Relaxed structures from a DFT study of interstitial C inside the layer in free-standing monolayer 1T-PtSe2

They can include metastable forms and reference structures, such as a clean host or a free molecule. Learned potentials proposed many of the starting structures, and made any amorphous part.

A slab (CPt25Se50, charge -1, net moment 1 μB), relaxed in r2SCAN+rVV10:
76
Lattice="18.4222 0 0 -9.2111 15.9541 0 0 0 19" pbc="T T F"
Se 2.123 1.227 7.983
Se 16.301 1.227 7.982
Se 9.212 13.506 7.983
Pt 0 0.003 8.058
Se 5.543 1.05 8.34
Se 12.881 1.05 8.341
Se 0.001 4.221 8.275
Se 3.681 4.276 8.34
Se 14.744 4.276 8.341
Se 0.001 10.637 8.344
Se 7.35 10.63 8.34
Se 11.075 10.632 8.34
Se -5.555 13.845 8.274
Se 5.557 13.846 8.275
Se 9.212 1.05 8.381
Se 7.384 4.263 8.357
Se 11.041 4.263 8.356
Se -1.847 7.438 8.352
Se 1.849 7.438 8.352
Se 9.212 7.43 8.357
Se 5.516 7.453 8.38
Se 12.909 7.453 8.381
Se -3.693 10.636 8.352
Se 3.695 10.637 8.352
Se -1.845 13.837 8.352
Se 1.848 13.837 8.353
Pt 3.637 0.029 9.578
Pt 14.787 0.03 9.578
Pt 1.844 3.137 9.578
Pt 16.58 3.136 9.578
Pt 0.001 6.352 9.645
Pt -3.71 12.78 9.645
Pt 3.713 12.78 9.645
Pt 7.418 12.792 9.578
Pt 11.006 12.792 9.577
Pt 5.515 3.184 9.658
Pt 9.213 3.187 9.689
Pt 12.909 3.185 9.658
Pt -3.671 6.371 9.693
Pt 3.674 6.371 9.693
Pt 7.366 6.385 9.689
Pt 11.059 6.385 9.689
Pt -5.53 9.59 9.692
Pt -1.842 9.573 9.669
Pt 1.845 9.573 9.669
Pt 5.532 9.59 9.693
Pt 9.212 9.589 9.658
Pt 0.001 12.766 9.669
Pt -1.858 15.951 9.693
Pt 1.86 15.951 9.693
C 0.001 0.002 10.041
Se 0.001 1.883 10.824
Se -7.579 15.014 10.824
Se 7.582 15.014 10.824
Se 3.651 2.108 10.947
Se 14.774 2.108 10.948
Se 9.213 11.741 10.947
Se 7.354 2.129 11.001
Se 11.07 2.129 11.002
Se -1.801 5.256 10.983
Se 1.803 5.255 10.983
Se 5.521 5.305 11.001
Se 9.212 5.319 11.004
Se 12.904 5.305 11.002
Se -3.672 8.517 11.017
Se 0.001 8.49 10.981
Se 3.674 8.517 11.017
Se 7.379 8.523 11.001
Se 11.046 8.523 11.001
Se -1.858 11.711 10.981
Se 1.86 11.711 10.981
Se -5.561 11.767 10.983
Se 5.563 11.767 10.983
Se -3.758 14.889 10.983
Se 0.001 14.878 11.018
Se 3.76 14.889 10.984

A slab (CPt25Se50, charge -2), relaxed in r2SCAN+rVV10:
76
Lattice="18.4222 0 0 -9.2111 15.9541 0 0 0 19" pbc="T T F"
Se 2.124 1.231 7.997
Se 16.291 1.232 7.994
Se 9.208 13.501 7.995
Pt 18.417 0.004 8.083
Se 5.554 1.059 8.314
Se 12.863 1.057 8.313
Se -0.003 4.218 8.279
Se 3.689 4.289 8.313
Se 7.394 4.274 8.329
Se 11.02 4.275 8.327
Se 14.728 4.288 8.313
Se -1.849 7.44 8.341
Se 1.843 7.44 8.342
Se 9.208 7.416 8.328
Se -3.697 10.641 8.341
Se -0.003 10.639 8.33
Se 3.691 10.64 8.341
Se 7.343 10.618 8.313
Se 11.072 10.618 8.313
Se -1.851 13.838 8.341
Se 1.845 13.838 8.341
Se 5.557 13.85 8.278
Se -5.564 13.85 8.277
Se 9.207 1.051 8.355
Se 5.51 7.457 8.355
Se 12.906 7.457 8.354
Pt 3.651 0.042 9.573
Pt 14.764 0.043 9.573
Pt 1.858 3.149 9.574
Pt 16.557 3.149 9.573
Pt 5.507 3.185 9.639
Pt 12.908 3.185 9.637
Pt -0.003 6.354 9.638
Pt 9.208 9.594 9.638
Pt -3.714 12.782 9.637
Pt 3.708 12.782 9.638
Pt 7.415 12.773 9.573
Pt 11.002 12.774 9.573
Pt 9.208 3.188 9.665
Pt -3.674 6.372 9.678
Pt 3.668 6.373 9.679
Pt 7.36 6.388 9.665
Pt 11.056 6.388 9.665
Pt -5.534 9.594 9.678
Pt -1.847 9.575 9.657
Pt 1.84 9.575 9.658
Pt 5.528 9.594 9.679
Pt -0.003 12.768 9.657
Pt -1.863 15.952 9.679
Pt 1.857 15.952 9.678
C -0.003 0.003 10.083
Se -0.005 1.881 10.825
Se -7.59 15.019 10.825
Se 7.58 15.018 10.824
Se 3.651 2.112 10.949
Se 14.765 2.113 10.949
Se 9.209 11.739 10.948
Se 7.353 2.132 10.98
Se 11.064 2.132 10.979
Se -1.806 5.26 10.976
Se 1.8 5.26 10.977
Se 5.518 5.309 10.98
Se 9.208 5.321 10.977
Se 12.898 5.309 10.978
Se -3.676 8.519 11.005
Se -0.004 8.494 10.97
Se 3.669 8.519 11.006
Se 7.374 8.524 10.979
Se 11.043 8.523 10.979
Se -1.861 11.712 10.97
Se 1.855 11.713 10.97
Se -5.563 11.768 10.976
Se 5.557 11.768 10.976
Se -3.76 14.89 10.977
Se -0.003 14.88 11.006
Se 3.754 14.89 10.976

A slab (CPt25Se50, charge -2), relaxed in r2SCAN+rVV10:
76
Lattice="18.4222 0 0 -9.2111 15.9541 0 0 0 19" pbc="T T F"
Se 2.3 1.317 7.939
Se 9.222 13.306 7.939
Pt -8.536 15.566 8.052
Se 16.467 1.131 8.201
Se -0.052 4.301 8.212
Se -5.533 13.832 8.221
Se 5.462 13.851 8.212
Se 5.626 1.09 8.306
Se 12.83 1.09 8.321
Se 3.725 4.315 8.348
Se 11.014 4.279 8.349
Se 14.684 4.301 8.321
Se -1.852 7.457 8.349
Se 11.082 10.539 8.306
Se 7.338 10.573 8.348
Se 1.829 13.832 8.349
Se 9.228 1.072 8.368
Se 7.368 4.281 8.38
Se 1.862 7.448 8.371
Se 5.523 7.449 8.424
Se 9.19 7.435 8.38
Se 12.898 7.429 8.368
Se -3.668 10.609 8.351
Se 0.005 10.635 8.371
Se 3.693 10.62 8.371
Se -1.809 13.829 8.351
C 17.848 0.333 9.367
Pt 3.739 0.006 9.543
Pt 1.839 3.159 9.524
Pt 11.077 12.716 9.543
Pt 7.396 12.785 9.524
Pt 14.717 0.016 9.553
Pt 16.557 3.203 9.553
Pt 0.005 6.36 9.643
Pt -3.663 12.752 9.643
Pt 3.707 12.772 9.643
Pt 5.523 3.194 9.671
Pt 9.212 3.192 9.702
Pt 12.86 3.213 9.66
Pt -3.681 6.386 9.687
Pt 3.674 6.382 9.73
Pt 7.368 6.384 9.731
Pt 11.054 6.382 9.702
Pt -5.511 9.561 9.685
Pt -1.837 9.572 9.692
Pt 1.846 9.572 9.698
Pt 5.523 9.584 9.73
Pt 9.208 9.576 9.671
Pt 0.005 12.761 9.692
Pt -1.823 15.949 9.685
Pt 1.842 15.951 9.687
Se -0.033 1.857 10.608
Se 7.588 15.056 10.608
Se 3.683 2.066 10.924
Se 14.755 2.119 10.919
Se 9.265 11.734 10.924
Se -7.219 14.806 10.938
Se 7.354 2.121 11.013
Se 11.061 2.12 11.021
Se 1.792 5.236 10.979
Se -1.815 5.284 10.971
Se 5.513 5.302 11.043
Se 9.218 5.315 11.033
Se 12.907 5.318 11.021
Se -3.665 8.511 11.029
Se 0.01 8.477 11.009
Se 7.377 8.531 11.043
Se 11.053 8.528 11.014
Se -5.525 11.728 10.953
Se -1.807 11.681 11.043
Se 1.877 11.709 11.01
Se 5.574 11.786 10.979
Se -3.706 14.877 10.953
Se 0.01 14.875 11.029
Se 3.73 14.886 10.971
Se 3.667 8.521 11.061

A slab (CPt25Se50, charge -2), relaxed in r2SCAN+rVV10:
76
Lattice="18.4222 0 0 -9.2111 15.9541 0 0 0 19" pbc="T T F"
Se 16.688 1.64 7.6
Se 8.471 14.391 8.224
Se 14.691 4.324 8.26
Se 0.087 4.354 8.333
Se 12.983 0.988 8.389
Se 9.208 1.067 8.415
Se 3.688 4.245 8.446
Se 7.36 4.25 8.444
Se 11.047 4.261 8.396
Se 5.525 7.449 8.439
Se 9.207 7.465 8.437
Se 12.869 7.497 8.416
Se 7.349 10.655 8.434
Se 5.497 1.064 8.468
Se -1.838 7.491 8.451
Se 1.848 7.479 8.46
Se -0.009 10.645 8.518
Se 3.647 10.64 8.502
Se -3.689 10.66 8.528
Se 11.074 10.717 8.523
Se 5.378 13.747 8.468
Se -1.862 13.828 8.483
Se 1.846 13.807 8.472
Se 1.729 0.988 8.575
Se -5.546 13.802 8.571
C 16.655 0.138 8.745
Pt -1.829 3.288 9.493
Pt 12.938 3.174 9.646
Pt 11.067 0.005 9.733
Pt 9.224 3.194 9.743
Pt -3.691 6.397 9.711
Pt 11.053 6.392 9.74
Pt 7.362 0.009 9.78
Pt 1.815 3.198 9.751
Pt 5.518 3.192 9.783
Pt 0.003 6.405 9.759
Pt 3.684 6.381 9.766
Pt 7.371 6.386 9.76
Pt -5.52 9.586 9.828
Pt -1.852 9.583 9.831
Pt 1.826 9.57 9.832
Pt 5.517 9.567 9.777
Pt 9.204 9.61 9.765
Pt -7.386 12.793 9.815
Pt -0.009 12.768 9.823
Pt 7.267 12.784 9.759
Pt 5.614 15.831 9.77
Pt -5.55 15.952 9.835
Pt 3.629 12.742 9.862
Pt -3.68 12.761 9.869
Pt 9.121 15.939 10.001
Se 14.867 2.125 10.861
Se 11.11 2.14 11.02
Se -0.116 2.236 11.024
Se -1.858 5.282 11.017
Se 12.914 5.287 11.002
Se 9.181 11.782 11.026
Se 7.382 2.141 11.089
Se 3.65 2.158 11.114
Se 1.834 5.325 11.074
Se 5.528 5.327 11.094
Se 9.22 5.319 11.07
Se -3.685 8.479 11.128
Se 3.69 8.492 11.116
Se 7.367 8.51 11.084
Se 11.031 8.518 11.086
Se 5.528 11.65 11.147
Se -3.673 14.914 11.143
Se 0.011 14.925 11.094
Se 3.615 14.917 11.141
Se -0.016 8.502 11.153
Se -1.827 11.7 11.174
Se 1.791 11.678 11.197
Se -7.323 14.84 11.196
Se 7.28 14.778 11.274
Se -5.189 11.494 11.4

A slab (CPt25Se50), relaxed in r2SCAN+rVV10:
76
Lattice="18.4222 0 0 -9.2111 15.9541 0 0 0 19" pbc="T T F"
Se 9.304 13.773 7.615
Se 11.078 10.592 7.724
Se -5.476 13.827 7.723
Se 1.846 1.098 7.765
Se 5.522 1.082 7.782
Se 9.198 1.082 7.771
Se 14.75 4.243 7.825
Se 3.651 4.264 7.845
Se 7.339 4.273 7.803
Se 11.031 4.257 7.771
Se -1.829 7.431 7.819
Se 1.845 7.445 7.849
Se 9.193 7.441 7.783
Se 12.911 7.424 7.781
Se 5.502 7.471 7.846
Se -3.654 10.619 7.774
Se 0.02 10.633 7.82
Se 7.342 10.617 7.767
Se -1.815 13.825 7.781
Se 1.859 13.822 7.826
Se 12.944 1.036 7.865
Se 16.499 1.026 7.865
Se -0.02 4.225 7.851
Se 3.701 10.668 7.853
Se 5.518 13.916 7.866
Pt -7.318 12.734 9.017
Pt 7.462 12.856 9.041
Pt 9.178 15.827 9.04
Pt 7.362 0.005 9.1
Pt 11.029 0.011 9.124
Pt 5.509 3.194 9.134
Pt 9.19 3.203 9.109
Pt 12.874 3.206 9.124
Pt -3.68 6.373 9.135
Pt 7.358 6.396 9.135
Pt 11.046 6.385 9.1
Pt -5.511 9.558 9.086
Pt -1.829 9.565 9.13
Pt 9.216 9.583 9.08
Pt -3.664 12.757 9.086
Pt 0.01 12.764 9.136
Pt -5.533 15.945 9.078
Pt 1.819 3.163 9.162
Pt 16.566 3.162 9.176
Pt 0 6.368 9.159
Pt 3.677 6.386 9.178
Pt 1.854 9.58 9.161
Pt 5.54 9.607 9.165
Pt 3.703 12.79 9.178
Pt 14.673 0.038 9.292
C 7.747 14.672 9.932
Se -0.023 1.995 10.446
Se 3.675 2.092 10.447
Se 7.359 2.126 10.436
Se 11.022 2.146 10.44
Se 9.208 5.327 10.436
Se 12.875 5.325 10.437
Se -3.684 8.508 10.443
Se 7.396 8.534 10.449
Se 11.057 8.518 10.409
Se -5.513 11.692 10.393
Se -1.841 11.7 10.443
Se 9.262 11.722 10.36
Se 5.63 11.787 10.449
Se -7.362 14.836 10.359
Se -3.691 14.884 10.408
Se -0.016 14.906 10.437
Se 14.682 2.208 10.533
Se -1.845 5.305 10.479
Se 1.828 5.297 10.5
Se 5.528 5.317 10.476
Se 0.005 8.506 10.471
Se 3.696 8.531 10.501
Se 1.852 11.71 10.481
Se 3.587 14.899 10.534
Se 6.813 15.214 11.385

A slab (CPt25Se50), relaxed in HSE06:
76
Lattice="18.4601 0 0 -9.23 15.9869 0 0 0 19" pbc="T T F"
Se 9.322 13.803 7.635
Se 11.104 10.614 7.738
Se -5.485 13.855 7.738
Se 1.851 1.094 7.782
Se 5.536 1.082 7.795
Se 9.221 1.082 7.785
Se 14.783 4.249 7.837
Se 7.358 4.279 7.815
Se 11.059 4.265 7.785
Se -1.831 7.444 7.829
Se 12.94 7.438 7.793
Se 9.216 7.456 7.795
Se -3.66 10.64 7.786
Se 7.363 10.641 7.782
Se 0.022 10.654 7.829
Se -1.817 13.852 7.793
Se 1.866 13.851 7.836
Se 12.974 1.037 7.875
Se 16.538 1.024 7.88
Se -0.017 4.231 7.863
Se 3.661 4.27 7.857
Se 1.851 7.458 7.858
Se 5.518 7.486 7.857
Se 3.712 10.69 7.862
Se 5.537 13.944 7.88
Pt -7.332 12.76 9.009
Pt 7.479 12.879 9.034
Pt 9.2 15.861 9.034
Pt 7.381 0.003 9.091
Pt 11.057 0.009 9.115
Pt 5.524 3.199 9.124
Pt 9.213 3.208 9.099
Pt 12.905 3.211 9.115
Pt -3.684 6.385 9.124
Pt 0.003 6.38 9.147
Pt 7.377 6.408 9.124
Pt 11.072 6.397 9.091
Pt -5.519 9.577 9.077
Pt -1.83 9.584 9.118
Pt 1.861 9.598 9.147
Pt 9.239 9.601 9.071
Pt -3.669 12.782 9.076
Pt 0.014 12.789 9.124
Pt -5.541 15.976 9.071
Pt 1.826 3.167 9.153
Pt 16.603 3.167 9.166
Pt 3.688 6.398 9.165
Pt 5.555 9.626 9.152
Pt 3.714 12.816 9.166
Pt 14.709 0.035 9.285
C 7.759 14.705 9.916
Se 9.284 11.745 10.331
Se -7.375 14.865 10.331
Se -0.02 2.002 10.417
Se 3.687 2.095 10.416
Se 7.378 2.129 10.404
Se 11.048 2.148 10.41
Se -1.846 5.315 10.446
Se 5.543 5.327 10.443
Se 9.23 5.337 10.404
Se 12.906 5.333 10.405
Se -3.687 8.524 10.41
Se 0.009 8.522 10.436
Se 11.084 8.534 10.379
Se 7.414 8.55 10.416
Se -5.521 11.715 10.362
Se -1.841 11.722 10.41
Se 1.859 11.732 10.445
Se 5.641 11.807 10.417
Se -3.694 14.912 10.378
Se -0.011 14.934 10.405
Se 14.716 2.207 10.501
Se 1.836 5.309 10.466
Se 3.705 8.546 10.466
Se 3.602 14.929 10.501
Se 6.827 15.244 11.365

A slab (CPt25Se50, charge +2), relaxed in HSE06:
76
Lattice="18.4601 0 0 -9.23 15.9869 0 0 0 19" pbc="T T F"
Se 2.258 1.084 7.945
Se 16.204 1.083 7.946
Se 9.23 13.79 7.968
Pt 0.001 0.249 8.153
Se 0.001 4.202 8.193
Se 3.694 4.231 8.275
Se 14.767 4.23 8.274
Se 7.396 4.252 8.313
Se 11.065 4.252 8.313
Se -1.839 7.455 8.289
Se 1.84 7.455 8.29
Se 5.519 7.483 8.297
Se 9.23 7.487 8.265
Se 12.941 7.483 8.297
Se -3.67 10.684 8.331
Se 3.671 10.684 8.332
Se 7.371 10.74 8.253
Se 11.089 10.74 8.253
Se -5.495 13.893 8.286
Se 5.495 13.893 8.286
Se 5.588 1.014 8.384
Se 9.23 1.022 8.429
Se 12.873 1.013 8.384
Se 0 10.664 8.374
Se -1.827 13.852 8.427
Se 1.828 13.852 8.427
Pt 1.858 3.096 9.486
Pt 16.603 3.096 9.486
Pt 9.23 9.642 9.536
Pt -7.432 12.896 9.5
Pt 7.432 12.896 9.5
Pt 3.699 0.011 9.619
Pt 14.762 0.011 9.62
Pt 5.552 3.194 9.612
Pt 12.909 3.194 9.612
Pt 0 6.337 9.55
Pt 3.69 6.37 9.581
Pt 7.387 6.415 9.581
Pt 11.073 6.415 9.581
Pt 14.771 6.37 9.58
Pt -5.553 9.627 9.585
Pt -1.85 9.571 9.634
Pt 1.85 9.57 9.634
Pt 5.554 9.627 9.585
Pt 9.23 3.203 9.652
Pt -3.703 12.795 9.662
Pt 0 12.769 9.723
Pt 3.703 12.795 9.663
Pt -1.841 15.974 9.739
Pt 1.842 15.974 9.739
C 0 0.04 10.131
Se 0 1.906 10.808
Se -1.829 5.212 10.83
Se 1.83 5.212 10.83
Se 9.23 11.796 10.814
Se -7.589 15.061 10.84
Se 7.59 15.061 10.84
Se 3.682 2.144 10.898
Se 14.779 2.144 10.898
Se 5.548 5.335 10.888
Se 12.913 5.335 10.888
Se 9.23 5.368 10.894
Se 0 8.446 10.902
Se -3.728 8.503 10.89
Se 3.728 8.503 10.89
Se 7.415 8.562 10.859
Se 11.046 8.562 10.859
Se -5.641 11.786 10.875
Se 5.641 11.786 10.876
Se 7.377 2.169 10.977
Se 11.084 2.169 10.977
Se -1.881 11.687 10.979
Se 1.881 11.687 10.979
Se -3.752 14.911 11.013
Se 3.753 14.911 11.013
Se 0 14.9 11.055

A slab (CPt25Se50, charge +1, net moment 1 μB), relaxed in HSE06:
76
Lattice="18.4601 0 0 -9.23 15.9869 0 0 0 19" pbc="T T F"
Se 16.438 1.166 7.977
Se 2.126 1.352 7.959
Se 9.122 13.474 7.961
Pt -9.072 15.898 8.075
Se -5.577 13.878 8.241
Se 12.946 1.032 8.309
Se 5.532 1.07 8.322
Se 0.027 4.274 8.289
Se 11.083 4.26 8.325
Se 14.81 4.26 8.309
Se -3.699 10.662 8.337
Se 11.069 10.662 8.322
Se 5.542 13.827 8.289
Se -1.853 13.86 8.336
Se 9.234 1.046 8.355
Se 3.676 4.317 8.381
Se 7.383 4.276 8.351
Se -1.834 7.464 8.36
Se 1.85 7.472 8.414
Se 5.507 7.479 8.43
Se 9.219 7.456 8.351
Se 12.942 7.468 8.356
Se 3.685 10.65 8.414
Se 7.33 10.646 8.381
Se 0.001 10.658 8.383
Se 1.849 13.843 8.36
Pt 3.626 0.047 9.525
Pt 14.852 0.007 9.529
Pt 16.65 3.121 9.528
Pt 11.002 12.825 9.526
Pt 7.364 0.006 9.64
Pt 11.102 -0.001 9.642
Pt 1.847 3.179 9.595
Pt 5.536 3.207 9.638
Pt 9.238 3.194 9.637
Pt 12.945 3.185 9.596
Pt -3.678 6.374 9.642
Pt 11.083 6.39 9.638
Pt 9.221 9.59 9.638
Pt 12.907 9.607 9.64
Pt -3.733 12.814 9.599
Pt 7.401 12.799 9.595
Pt -0.004 6.378 9.662
Pt 3.679 6.399 9.729
Pt 7.382 6.396 9.678
Pt -1.861 9.598 9.661
Pt 1.834 9.599 9.712
Pt 5.528 9.602 9.729
Pt -0.012 12.8 9.661
Pt 3.705 12.802 9.661
C -9.194 15.966 10.033
Se 0.012 1.875 10.789
Se -7.585 15.038 10.79
Se 7.614 15.041 10.79
Se 3.678 2.12 10.903
Se 7.38 2.139 10.937
Se 11.106 2.14 10.922
Se 14.814 2.105 10.856
Se -1.83 5.229 10.918
Se 9.246 5.32 10.943
Se 12.93 5.299 10.922
Se -3.712 8.519 10.947
Se 11.068 8.527 10.938
Se 9.233 11.743 10.904
Se -5.61 11.797 10.892
Se -1.898 11.754 10.937
Se -3.791 14.948 10.892
Se -0.003 14.942 10.947
Se 3.786 14.957 10.918
Se 1.803 5.273 10.994
Se 5.549 5.31 10.988
Se -0.031 8.511 10.982
Se 3.674 8.537 11.041
Se 7.406 8.528 10.988
Se 1.844 11.758 10.982
Se 5.565 11.79 10.994

A slab (CPt25Se50, charge +1, net moment 1 μB), relaxed in HSE06:
76
Lattice="18.4601 0 0 -9.23 15.9869 0 0 0 19" pbc="T T F"
Se 2.233 1.17 7.961
Se 16.227 1.17 7.961
Se 9.231 13.66 7.98
Pt 0 0.186 8.072
Se 0 4.223 8.241
Se 3.692 4.26 8.323
Se 14.768 4.26 8.323
Se -1.846 7.457 8.337
Se 1.847 7.457 8.337
Se 9.23 7.472 8.328
Se 7.367 10.699 8.311
Se 11.094 10.699 8.311
Se -5.515 13.877 8.289
Se 5.516 13.877 8.289
Se 5.577 1.03 8.38
Se 9.23 1.035 8.429
Se 12.884 1.03 8.381
Se 7.395 4.26 8.353
Se 11.066 4.26 8.353
Se 5.523 7.478 8.357
Se 12.938 7.478 8.358
Se -3.683 10.67 8.361
Se 0 10.662 8.382
Se 3.684 10.67 8.361
Se -1.835 13.857 8.412
Se 1.836 13.857 8.413
Pt 1.853 3.121 9.526
Pt 16.607 3.121 9.526
Pt 7.432 12.863 9.53
Pt 11.029 12.863 9.53
Pt 3.677 0.015 9.595
Pt 14.784 0.015 9.595
Pt 5.545 3.195 9.638
Pt 12.916 3.195 9.639
Pt 0 6.352 9.599
Pt 3.687 6.379 9.641
Pt 7.385 6.408 9.64
Pt 11.076 6.408 9.641
Pt 14.774 6.378 9.642
Pt -5.549 9.619 9.644
Pt 5.55 9.619 9.644
Pt 9.23 9.622 9.599
Pt 9.23 3.199 9.679
Pt -1.849 9.581 9.661
Pt 1.849 9.581 9.661
Pt -3.708 12.799 9.661
Pt 0 12.78 9.71
Pt 3.709 12.799 9.661
Pt -1.849 15.978 9.728
Pt 1.85 15.978 9.728
C 0 0.044 10.029
Se 0 1.902 10.788
Se -7.6 15.064 10.789
Se 7.601 15.065 10.789
Se 3.674 2.129 10.904
Se 14.786 2.129 10.904
Se -1.818 5.234 10.894
Se 1.819 5.234 10.893
Se 5.542 5.325 10.939
Se 12.919 5.325 10.94
Se 9.23 5.35 10.946
Se -3.707 8.517 10.949
Se 0 8.471 10.937
Se 3.708 8.517 10.949
Se 7.406 8.552 10.925
Se 11.054 8.552 10.925
Se -5.615 11.792 10.919
Se 5.616 11.792 10.919
Se 9.23 11.782 10.858
Se 7.373 2.154 10.988
Se 11.088 2.154 10.988
Se -1.874 11.71 10.981
Se 1.875 11.71 10.981
Se -3.762 14.916 10.993
Se 0 14.904 11.039
Se 3.762 14.916 10.994

A slab (CPt25Se50), relaxed in HSE06:
76
Lattice="18.4601 0 0 -9.23 15.9869 0 0 0 19" pbc="T T F"
Pt 0.001 0.004 8.029
Se 2.144 1.241 7.993
Se 16.316 1.242 7.993
Se 9.23 13.514 7.992
Se 0 4.251 8.301
Se -5.551 13.867 8.301
Se 5.552 13.867 8.3
Se 5.546 1.05 8.373
Se 9.23 1.052 8.415
Se 12.914 1.05 8.373
Se 3.679 4.283 8.373
Se 7.388 4.27 8.387
Se 11.073 4.27 8.387
Se 14.781 4.284 8.373
Se -1.85 7.461 8.389
Se 1.851 7.461 8.389
Se 5.523 7.473 8.415
Se 9.23 7.461 8.387
Se 12.938 7.473 8.415
Se -3.697 10.66 8.388
Se 0 10.662 8.388
Se 3.698 10.66 8.388
Se 7.364 10.665 8.373
Se 11.097 10.665 8.373
Se -1.846 13.866 8.389
Se 1.847 13.866 8.389
Pt 3.639 0.026 9.578
Pt 14.822 0.026 9.578
Pt 1.838 3.144 9.578
Pt 16.623 3.144 9.578
Pt 7.43 12.83 9.577
Pt 11.031 12.83 9.577
Pt 7.368 0 9.703
Pt 11.092 0 9.703
Pt 5.531 3.197 9.663
Pt 9.23 3.198 9.695
Pt 12.929 3.197 9.663
Pt -3.68 6.387 9.703
Pt 0 6.372 9.657
Pt 3.681 6.387 9.703
Pt 7.381 6.401 9.695
Pt 11.079 6.401 9.695
Pt -5.542 9.612 9.703
Pt -1.847 9.595 9.689
Pt 1.848 9.595 9.689
Pt 5.543 9.612 9.702
Pt 9.23 9.605 9.662
Pt -3.715 12.807 9.657
Pt 0 12.795 9.689
Pt 3.715 12.807 9.657
C 0 0.005 9.966
Se 0 1.88 10.777
Se -7.605 15.053 10.777
Se 7.606 15.053 10.777
Se 3.662 2.118 10.915
Se 14.798 2.118 10.915
Se 9.23 11.763 10.914
Se 7.368 2.141 10.988
Se 11.093 2.141 10.988
Se -1.808 5.264 10.968
Se 1.809 5.264 10.968
Se 5.535 5.316 10.988
Se 9.23 5.333 10.991
Se 12.926 5.316 10.988
Se -3.685 8.534 11.008
Se 0 8.505 10.977
Se 3.686 8.534 11.008
Se 7.397 8.542 10.988
Se 11.064 8.542 10.988
Se -1.867 11.74 10.977
Se 1.868 11.74 10.977
Se -5.579 11.795 10.968
Se 5.58 11.795 10.968
Se -3.77 14.927 10.968
Se 0 14.918 11.008
Se 3.771 14.927 10.968

A slab (CPt25Se50, charge -1, net moment 1 μB), relaxed in HSE06:
76
Lattice="18.4601 0 0 -9.23 15.9869 0 0 0 19" pbc="T T F"
Se 16.727 1.656 7.695
Se 8.395 14.476 8.225
Se 14.737 4.341 8.383
Se 0.088 4.353 8.44
Se 13.014 0.984 8.491
Se 9.235 1.06 8.506
Se 3.695 4.251 8.546
Se 7.379 4.252 8.533
Se 11.078 4.261 8.485
Se -1.834 7.495 8.541
Se 5.533 7.457 8.535
Se 9.226 7.469 8.516
Se 12.911 7.497 8.507
Se 7.356 10.664 8.505
Se 5.519 1.065 8.552
Se 1.854 7.485 8.562
Se -3.684 10.671 8.586
Se -0.001 10.658 8.609
Se 3.655 10.655 8.603
Se 11.086 10.714 8.567
Se -5.541 13.849 8.621
Se -1.849 13.846 8.576
Se 1.844 13.812 8.594
Se 5.383 13.77 8.569
Se 1.743 0.991 8.654
C 16.68 0.133 8.821
Pt -1.825 3.281 9.579
Pt 12.97 3.173 9.723
Pt 7.387 0.005 9.843
Pt 1.823 3.195 9.827
Pt 9.248 3.193 9.809
Pt -3.698 6.406 9.788
Pt 0.005 6.41 9.838
Pt 3.694 6.388 9.845
Pt 7.389 6.392 9.825
Pt 11.079 6.395 9.799
Pt 5.532 9.581 9.847
Pt 9.22 9.619 9.813
Pt 7.288 12.811 9.798
Pt 5.626 15.856 9.849
Pt 1.868 15.983 9.81
Pt 5.535 3.194 9.852
Pt -5.533 9.601 9.864
Pt -1.851 9.594 9.89
Pt 1.832 9.582 9.91
Pt -7.342 12.787 9.925
Pt -3.683 12.786 9.908
Pt -0.009 12.788 9.902
Pt 3.642 12.758 9.949
Pt -5.551 15.985 9.895
Pt 9.156 15.944 10.043
Se 14.899 2.119 10.923
Se 7.405 2.138 11.132
Se 11.137 2.138 11.067
Se -0.11 2.206 11.066
Se -1.862 5.291 11.079
Se 1.84 5.326 11.133
Se 5.547 5.331 11.143
Se 9.246 5.324 11.109
Se 12.936 5.293 11.057
Se 7.393 8.524 11.123
Se 11.055 8.53 11.115
Se 9.192 11.786 11.068
Se 0.014 14.954 11.149
Se 3.666 2.149 11.16
Se -3.699 8.5 11.162
Se -0.019 8.514 11.203
Se 3.703 8.506 11.172
Se -1.84 11.717 11.212
Se 5.564 11.675 11.19
Se -7.318 14.872 11.249
Se -3.673 14.938 11.178
Se 3.634 14.942 11.2
Se -5.404 11.637 11.276
Se 1.793 11.693 11.256
Se 7.319 14.797 11.305
